Relaxed structures: P-3m1 SiTe2(01-11) on Fm-3m Li2Se(111)

4 cells of SiTe2(01-11) on 7 of Li2Se(111), with [2-1-10] along [1-21]; the film is strained by −2.2% and −3.7% in the plane and +2.8% along its normal. The learned potential PET-MAD placed the film on the substrate, for up to three pairs of terminations. DFT then relaxed up to 6 Å on each side of the interface, with the rest of the substrate held and the rest of the film rigid, and the same atoms of each slab alone.

The interface (84 Li, 42 Se, 16 Si and 32 Te atoms), relaxed in r2SCAN+rVV10:
174
Lattice="0 7.292 0 -14.7352 -3.646 0 0 0 44.8" pbc="T T F"
Li -14.733 -3.645 6.591
Li -12.628 0.001 6.591
Li -8.418 0.001 6.591
Li -4.208 0.001 6.591
Li -10.523 3.647 6.591
Li -6.313 3.647 6.591
Li -2.103 3.647 6.591
Se -12.629 -2.431 7.265
Se -10.524 1.215 7.265
Se -6.314 1.215 7.265
Se -2.104 1.215 7.265
Se -8.419 4.861 7.265
Se -4.209 4.861 7.265
Se 0.001 4.861 7.265
Li -14.731 -1.211 8.161
Li -10.521 -1.211 8.161
Li -6.311 -1.211 8.161
Li -12.626 2.435 8.161
Li -8.416 2.435 8.161
Li -4.206 2.435 8.161
Li -2.101 6.081 8.161
Li -12.631 -2.433 9.853
Li -10.526 1.214 9.853
Li -6.316 1.214 9.853
Li -2.106 1.214 9.853
Li -8.421 4.86 9.853
Li -4.211 4.86 9.853
Li -0.001 4.86 9.853
Se -10.528 -1.216 10.725
Se -6.318 -1.216 10.725
Se -12.633 2.43 10.725
Se -8.423 2.43 10.725
Se -4.213 2.43 10.725
Se -0.003 2.43 10.725
Se -2.108 6.076 10.725
Li -12.63 0 11.566
Li -8.42 0 11.566
Li -4.21 0 11.566
Li 0 0 11.566
Li -10.525 3.646 11.566
Li -6.315 3.646 11.566
Li -2.105 3.646 11.566
Li -10.525 -1.215 13.285
Li -6.315 -1.215 13.285
Li -12.63 2.431 13.285
Li -8.42 2.431 13.285
Li -4.21 2.431 13.285
Li 0 2.431 13.285
Li -2.105 6.077 13.285
Se -12.63 0 14.144
Se -8.42 0 14.144
Se -4.21 0 14.144
Se 0 0 14.144
Se -10.525 3.646 14.144
Se -6.315 3.646 14.144
Se -2.105 3.646 14.144
Li -12.63 -2.431 15.003
Li -10.525 1.215 15.003
Li -6.315 1.215 15.003
Li -2.105 1.215 15.003
Li -8.42 4.861 15.003
Li -4.21 4.861 15.003
Li 0 4.861 15.003
Li -12.63 0 16.722
Li -8.42 0 16.722
Li -4.21 0 16.722
Li 0 0 16.722
Li -10.525 3.646 16.722
Li -6.315 3.646 16.722
Li -2.105 3.646 16.722
Se -12.63 -2.431 17.582
Se -10.525 1.215 17.582
Se -6.315 1.215 17.582
Se -2.105 1.215 17.582
Se -8.42 4.861 17.582
Se -4.21 4.861 17.582
Se 0 4.861 17.582
Li -10.525 -1.215 18.441
Li -6.315 -1.215 18.441
Li -12.63 2.431 18.441
Li -8.42 2.431 18.441
Li -4.21 2.431 18.441
Li 0 2.431 18.441
Li -2.105 6.077 18.441
Li -12.63 -2.431 20.16
Li -10.525 1.215 20.16
Li -6.315 1.215 20.16
Li -2.105 1.215 20.16
Li -8.42 4.861 20.16
Li -4.21 4.861 20.16
Li 0 4.861 20.16
Se -14.733 -1.216 21.015
Se -10.528 -1.209 21.008
Se -6.314 -1.218 21.011
Se -12.627 2.433 21.014
Se -8.426 2.44 21.008
Se -4.215 2.425 21.019
Se -2.106 6.075 21.018
Li -12.628 0.01 21.903
Li -8.421 0.011 21.866
Li -4.215 -0.01 21.907
Li -14.728 3.643 21.883
Li -6.324 3.645 21.896
Li -2.107 3.637 21.881
Li -10.533 3.664 21.9
Li -14.715 -1.206 23.602
Li -10.533 -1.187 23.592
Li -6.328 -1.224 23.591
Li -12.619 2.432 23.61
Li -4.234 2.413 23.599
Li -8.442 2.462 23.588
Li -2.093 6.048 23.602
Se -8.423 0.026 24.419
Se -2.109 3.619 24.45
Se -12.618 0.024 24.496
Se -4.232 -0.027 24.505
Se -14.709 3.63 24.462
Se -6.345 3.642 24.49
Se -10.534 3.691 24.494
Li -2.121 1.192 25.145
Li -12.622 -2.395 25.246
Li -6.331 1.211 25.211
Li -4.212 4.819 25.194
Li -10.507 1.259 25.27
Li -0.013 4.817 25.337
Li -8.433 4.936 25.268
Te -8.706 2.054 27.686
Te -1.443 0.499 27.831
Te -4.311 4.055 28.048
Te -7.985 -1.804 28.214
Te -0.278 4.237 28.272
Te -11.742 -1.235 28.42
Si -2.197 2.781 28.731
Si -3.297 6.315 28.731
Si -9.582 0.025 28.834
Si -10.124 3.967 28.786
Te -5.284 0.557 28.902
Te -12.292 2.478 28.898
Te -2.587 6.038 31.176
Te -2.526 2.414 31.265
Te -9.87 4.099 31.35
Te -9.816 0.48 31.353
Si -4.569 0.59 31.519
Si -11.893 2.337 31.513
Si -11.804 -1.317 31.596
Si -4.465 4.226 31.702
Te -13.774 -3.11 31.794
Te -13.765 0.501 31.819
Te -6.436 2.437 31.795
Te -6.427 -1.254 31.851
Te -11.392 -1.27 34.246
Te -4.024 0.553 34.246
Te -11.392 2.377 34.246
Te -4.024 4.2 34.246
Si -13.303 -3.09 34.539
Si -5.935 -1.266 34.539
Si -13.303 0.557 34.539
Si -5.935 2.38 34.539
Te -7.948 0.565 34.746
Te -0.581 2.388 34.746
Te -7.948 4.211 34.746
Te -0.581 6.034 34.746
Te -12.881 -3.086 37.271
Te -5.513 -1.263 37.271
Te -12.881 0.56 37.271
Si -7.577 0.581 37.282
Te -5.513 2.383 37.271
Si -0.209 2.404 37.282
Si -7.577 4.227 37.282
Si -0.209 6.05 37.282
Te -9.137 -1.237 38.204
Te -1.769 0.586 38.204
Te -9.137 2.409 38.204
Te -1.769 4.232 38.204

The strained slab of P-3m1 SiTe2(01-11) alone (16 Si and 32 Te atoms), relaxed in r2SCAN+rVV10:
48
Lattice="0 7.292 0 -14.7352 -3.646 0 0 0 24" pbc="T T F"
Te -9.028 2.292 6.563
Te -1.355 0.769 6.773
Te -3.775 4.419 6.879
Te -7.83 -1.362 7.248
Te -11.649 -1.329 7.212
Te -0.015 4.396 7.459
Si -9.735 0.229 7.838
Si -9.726 4.385 7.808
Si -3.119 2.186 7.903
Te -12.61 2.376 7.936
Si -1.989 5.887 7.915
Te -5.159 0.786 8.01
Te -2.464 2.457 10.338
Te -9.87 4.086 10.326
Te -9.854 0.56 10.363
Te -2.435 6.144 10.414
Si -11.989 2.317 10.589
Si -4.523 0.603 10.657
Si -11.787 -1.309 10.84
Si -4.411 4.244 10.871
Te -13.768 -3.085 10.999
Te -6.372 -1.263 10.982
Te -6.373 2.433 11.023
Te -13.785 0.474 11.062
Te -11.313 -1.265 13.42
Te -3.945 0.558 13.42
Te -11.313 2.381 13.42
Te -3.945 4.204 13.42
Si -13.224 -3.086 13.713
Si -5.856 -1.262 13.713
Si -13.224 0.56 13.713
Si -5.856 2.384 13.713
Te -7.869 0.569 13.92
Te -0.502 2.392 13.92
Te -7.869 4.215 13.92
Te -0.502 6.038 13.92
Te -12.802 -3.082 16.445
Te -5.434 -1.259 16.445
Te -12.802 0.564 16.445
Te -5.434 2.387 16.445
Si -7.498 0.585 16.456
Si -0.13 2.408 16.456
Si -7.498 4.231 16.456
Si -0.13 6.054 16.456
Te -9.058 -1.233 17.378
Te -1.69 0.59 17.378
Te -9.058 2.413 17.378
Te -1.69 4.236 17.378
